Relaxed structures from a DFT study of an O vacancy near the interface of amorphous Al2O3 on amorphous InGa3Zn2O8

They can include metastable forms and reference structures, such as a clean host or a free molecule. Learned potentials proposed many of the starting structures, and made any amorphous part.

A reaction's end (Al52Ga30HIn10O157Zn20, charge +1), relaxed in HSE06:
270
Lattice="11 0 0 0 11 0 0 0 25.3497" pbc="T T T"
O 7.865 9.328 0.241
Ga 8.36 4.05 0.324
O 0.307 9.894 0.306
In 2.537 3.879 0.439
Zn 7.522 0.26 0.628
Zn 3.615 0.681 0.709
O 5.589 7.135 0.697
Ga 5.531 5.201 0.972
Ga 3.451 7.308 0.994
Ga 9.597 9.081 0.951
O 5.822 3.174 1.191
O 3.682 5.437 1.162
O 8.986 5.569 1.155
O 1.536 7.725 1.211
In 0.03 6.208 1.304
O 8.999 2.903 1.597
O 2.998 2.292 1.694
Zn 10.946 2.881 1.696
O 3.309 10.104 1.744
O 0.364 1.006 1.766
Zn 1.468 9.675 1.92
O 9.004 10.544 2.131
O 6.295 0.334 2.153
O 0.778 4.473 2.354
O 9.902 7.811 2.36
Ga 6.071 2.072 2.608
O 6.017 5.494 2.788
Zn 8.343 6.423 2.826
O 3.96 7.807 2.75
O 7.256 8.004 3.053
Ga 10.3 0.371 3.158
Zn 8.726 3.622 3.344
Ga 5.638 7.272 3.314
In 7.312 10.009 3.449
Ga 2.858 2.01 3.478
Ga 3.886 9.867 3.454
O 0.406 9.848 3.613
O 7.308 2.396 3.929
O 4.688 2.522 3.856
Zn 4.809 4.554 3.918
O 0.978 6.724 3.871
Ga 10.755 8.088 3.985
O 2.908 0.345 4.139
Ga 1.302 4.814 4.092
O 10.017 1.858 4.27
O 8.716 5.223 4.32
Zn 2.835 7.128 4.292
O 5.457 9.755 4.383
O 1.79 2.951 4.587
O 3.138 5.207 4.664
O 8.676 10.66 4.925
O 2.996 8.905 5.01
O 5.18 7.21 5.135
Zn 1.652 10.334 5.134
Ga 8.327 1.492 5.222
Ga 5.504 2.422 5.567
O 5.937 4.225 5.616
O 10.075 8.014 5.652
O 0.558 4.701 5.825
Zn 10.708 2.926 5.888
Ga 4.655 8.839 5.957
O 6.673 1.129 6.124
In 7.825 4.975 6.228
Zn 4.838 5.842 6.387
O 8.772 2.843 6.489
In 2.462 3.843 6.53
Zn 10.79 6.331 6.616
O 4.063 2.415 6.731
In 9.137 9.559 6.699
O 0.649 10.291 6.721
O 4.566 10.426 6.985
O 7.124 9.149 7.224
Ga 6.335 10.79 7.4
O 0.969 2.484 7.46
O 9.223 5.716 7.469
O 1.365 7.062 7.509
O 6.347 5.997 7.617
O 3.671 5.064 7.713
Zn 1.513 0.627 7.774
O 4.265 8.033 7.753
Ga 0.905 8.758 7.809
O 8.876 0.246 8.07
Ga 4.459 1.897 8.442
In 8.054 2.199 8.465
O 10.15 8.866 8.467
O 6.14 1.15 8.698
Zn 2.956 6.698 8.657
Ga 3.894 9.761 8.658
In 6.213 7.79 8.769
O 3.163 0.713 8.877
Ga 5.48 4.803 8.911
O 7.153 3.978 9.031
O 2.09 9.459 8.983
Ga 0.392 2.745 9.244
Zn 8.822 5.129 9.243
O 9.661 3.209 9.502
O 4.52 3.276 9.643
O 5.523 9.68 9.605
O 0.279 0.862 9.699
O 1.667 3.949 9.816
Ga 9.606 10.936 9.78
O 4.914 6.271 9.909
O 7.837 7.223 9.938
Ga 9.536 7.879 9.877
O 10.21 6.251 10.283
Zn 1.965 0.052 10.371
O 8.227 1.009 10.545
Zn 6.298 0.237 10.569
O 2.352 6.901 10.694
Ga 3.126 3.332 10.828
O 9.727 9.445 10.964
In 0.853 5.435 11.138
O 3.055 9.848 11.371
O 2.451 1.765 11.54
In 9.128 2.631 11.619
Zn 7.711 6.312 11.729
Ga 4.311 6.412 11.673
O 10.978 3.589 11.92
Ga 2.268 8.342 11.922
O 5.309 1.064 12.035
O 3.555 4.669 12.032
O 8.167 4.477 12.113
O 5.98 7.026 12.288
Zn 3.687 0.197 12.587
O 10.3 1.186 12.783
Ga 1.09 1.573 12.824
Ga 9.831 9.027 12.785
O 0.652 8.322 12.893
O 3.467 7.456 13.05
O 8.456 7.78 13.05
O 0.686 5.638 13.245
Ga 6.168 1.896 13.382
O 1.95 0.089 13.54
Ga 6.637 8.274 13.491
O 8.012 2.136 13.573
Al 0.054 4.067 13.633
O 5.984 3.691 13.707
O 6.54 10.074 13.732
Al 7.8 4.105 13.808
Zn 4.141 4.247 13.785
O 1.266 2.878 14.074
Al 0.814 7.07 14.187
O 9.751 10.095 14.274
Ga 9.434 1.013 14.501
O 9.537 4.041 14.526
O 7.459 5.638 14.723
Al 3.788 7.495 14.886
O 5.51 1.389 15.084
O 4.273 5.711 15.129
O 10.372 7.417 15.083
O 5.768 7.664 15.067
O 3.317 9.315 15.102
Al 1.966 10.494 15.178
O 2.116 6.774 15.28
Al 6.472 10.883 15.27
Al 8.794 6.648 15.363
O 3.298 3.447 15.488
Al 9.967 9.07 15.717
O 8.099 0.373 15.833
Al 1.441 2.539 15.85
Al 5.959 5.74 15.761
O 10.503 1.944 15.863
Al 2.585 5.131 15.915
O 8.326 8.31 15.984
O 2.252 0.972 16.065
Al 4.797 2.718 16.149
O 0.883 4.299 16.148
O 0.613 9.71 16.102
Al 9.836 3.625 16.352
O 5.725 9.862 16.47
O 5.85 4.1 16.626
O 9.289 5.44 16.632
Al 6.641 8.308 16.658
Al 4.061 9.409 16.713
O 8.149 2.893 16.99
O 4.074 7.702 17.01
H 8.49 5.426 17.209
O 6.731 6.554 17.161
Al 8.114 1.193 17.402
O 4.337 1.903 17.601
O 2.691 5.335 17.657
O 2.908 10.195 17.678
O 1.595 2.546 17.827
Al 2.726 1.027 17.931
Al 1.125 9.617 17.852
Al 7.075 3.96 17.991
O 6.637 0.682 18.228
O 10.358 3.499 18.182
Al 1.222 4.37 18.213
Al 2.949 7.007 18.162
O 1.472 7.945 18.279
O 10.308 9.117 18.348
O 6.969 8.694 18.4
O 9.439 0.806 18.506
O 0.964 0.234 18.645
Al 10.993 1.835 18.568
O 0.176 5.736 18.678
Al 7.329 6.979 18.826
Al 9.531 5.031 19.018
Al 10.81 7.446 19.021
Al 5.232 1.695 19.136
O 9.031 6.828 19.123
Al 6.5 10.213 19.314
O 6.039 3.378 19.417
Al 9.503 10.267 19.44
O 3.52 0.959 19.671
O 3.6 6.828 19.792
O 4.932 9.466 19.813
O 1.944 4.262 20.043
O 6.095 6.417 19.971
O 0.508 1.927 20.297
O 7.98 10.089 20.302
Al 0.999 0.176 20.519
O 5.951 0.845 20.53
Al 6.043 4.771 20.598
O 2.122 9.743 20.595
O 9.832 4.687 20.725
Al 5.028 7.841 20.667
Al 3.76 10.478 20.662
Al 2.986 5.504 20.772
O 0.212 7.494 20.759
O 10.45 10.398 20.882
Al 1.401 3.064 21.228
O 4.408 4.558 21.367
Al 0.121 5.814 21.564
Al 1.781 8.158 21.569
O 6.396 8.325 21.717
Al 6.827 1.5 21.861
O 1.888 6.261 21.919
O 3.669 8.222 21.893
Al 7.641 9.469 21.939
O 7.211 4.879 22.018
O 8.402 2.344 22.087
Al 8.91 4.266 22.159
O 1.093 0.411 22.307
O 2.764 2.467 22.265
O 0.526 4.016 22.409
O 3.989 10.95 22.442
Al 4.215 3.379 22.691
Al 10.688 10.207 22.665
O 5.751 2.519 22.83
O 9.824 5.965 22.837
O 9.163 9.061 22.791
O 6.963 10.949 22.79
Al 2.566 0.845 23.049
O 0.89 8.846 23.07
O 5.016 6.292 23.405
Al 6.626 5.785 23.451
Al 4.262 7.832 23.481
Al 9.318 7.462 23.594
Al 5.358 10.704 23.568
Al 8.93 1.851 23.719
O 10.112 0.565 23.982
O 9.37 3.658 23.998
Al 0.159 4.016 24.089
O 7.642 7.094 24.068
O 5.398 9.067 24.19
O 4.127 3.463 24.442
O 2.939 7.956 24.634
O 2.196 0.56 24.71
Al 5.792 2.568 24.766
O 6.738 4.597 24.835
Al 1.132 8.386 24.805
O 5.164 0.848 24.884
O 7.588 1.875 24.852
O 0.998 5.195 25.04
O 10.355 7.703 25.012
O 0.623 2.628 25.09
Al 6.642 8.17 25.098
Al 0.511 0.754 25.283
